Relaxed point defects in Ca6Au2Si9 (Fmm2)

Each is one defect in a periodic cell, named by the atoms that it adds and removes. Nearby atoms may have rearranged, and its site needn't be the most stable one. Unless it was free, the lattice is the bulk crystal's, which may come from another functional.

One Ca vacancy (Au12Ca35Si54), relaxed in r2SCAN:
101
Lattice="0 0 -14.0569 0 12.3773 7.0285 12.897 0 -7.0285" pbc="T T T"
Au 8.664 -0.001 -18.748
Ca 10.809 2.078 -17.571
Au 4.273 0.008 -16.375
Si 8.652 0 -16.35
Au 8.61 4.124 -16.384
Si 8.626 2.027 -15.205
Si 12.845 1.999 -15.227
Si 4.307 2.102 -15.181
Si 8.614 6.226 -15.206
Ca 6.447 0.002 -14.051
Ca 10.796 0.008 -14.069
Ca 10.796 4.15 -14.056
Ca 10.792 8.256 -14.064
Ca 2.077 0.012 -14.02
Ca 6.44 4.126 -14.05
Si 8.614 2.03 -12.901
Si 4.239 2.095 -12.875
Si 4.295 6.136 -12.897
Si 12.878 6.131 -12.879
Si 8.612 6.225 -12.9
Si 8.62 10.281 -12.9
Si 8.629 0 -11.76
Si 8.622 8.252 -11.759
Si 4.282 4.112 -11.745
Au 8.662 4.126 -11.719
Ca 10.774 2.024 -10.543
Ca 6.429 2.062 -10.545
Ca 2.136 6.104 -10.539
Ca 6.44 6.188 -10.545
Ca 10.784 6.227 -10.54
Ca 6.442 10.317 -10.544
Ca 10.781 10.26 -10.538
Au 8.618 0.001 -9.355
Au 8.61 8.251 -9.353
Si 4.269 0.014 -9.332
Si 0.008 4.086 -9.299
Au 4.315 4.132 -9.348
Si 8.649 4.127 -9.321
Si 12.894 8.244 -9.306
Si 4.242 8.255 -9.326
Si 0.019 6.239 -8.272
Si 4.256 2.026 -8.197
Si 8.608 2.1 -8.176
Si 12.882 6.093 -8.245
Si 4.269 6.231 -8.171
Si 8.606 6.154 -8.177
Si 4.268 10.28 -8.177
Si 8.612 10.35 -8.176
Ca 2.106 0.01 -7.061
Ca 2.1 4.111 -7.051
Ca 10.822 0.003 -7.026
Ca 6.441 4.122 -7.022
Ca 10.766 4.152 -7.038
Ca 2.105 8.248 -7.041
Ca 10.819 8.249 -7.029
Ca 6.429 8.253 -7.02
Si 4.301 2.023 -5.891
Si 12.825 2.029 -5.909
Si 8.631 2.096 -5.872
Si 4.269 6.222 -5.866
Si 8.609 6.155 -5.87
Si 4.261 10.274 -5.873
Si 8.627 10.349 -5.871
Si 12.88 10.277 -5.851
Si 0.015 2.156 -5.812
Si 0.023 10.37 -5.83
Si 0.013 0.013 -4.766
Si 0.006 8.248 -4.763
Si 4.28 0.001 -4.727
Au 4.229 4.117 -4.694
Si 8.616 4.123 -4.73
Si 4.263 8.251 -4.726
Au 8.664 8.252 -4.692
Au 4.285 12.37 -4.697
Ca 2.13 2.026 -3.514
Ca 6.449 2.059 -3.515
Ca 10.785 6.124 -3.513
Ca 2.115 6.221 -3.507
Ca 6.439 6.189 -3.514
Ca 2.107 10.349 -3.51
Ca 6.443 10.316 -3.513
Ca 10.788 10.36 -3.51
Si 0 0.015 -2.277
Si 4.251 4.121 -2.293
Au 4.273 8.262 -2.321
Si 8.65 8.252 -2.296
Si 0.02 2.191 -1.264
Si 12.885 10.248 -1.218
Si 0.015 10.397 -1.234
Si 4.286 10.369 -1.151
Si 4.272 6.156 -1.148
Si 8.618 10.278 -1.148
Ca 2.126 4.112 0.01
Ca 2.083 8.248 0.002
Ca 6.448 8.254 0.004
Ca 6.443 12.373 0.011
Si 0.027 6.212 1.202
Si 4.267 10.345 1.158
Si 0.012 4.085 2.256
Au 4.227 8.242 2.333
Ca 2.114 10.365 3.517
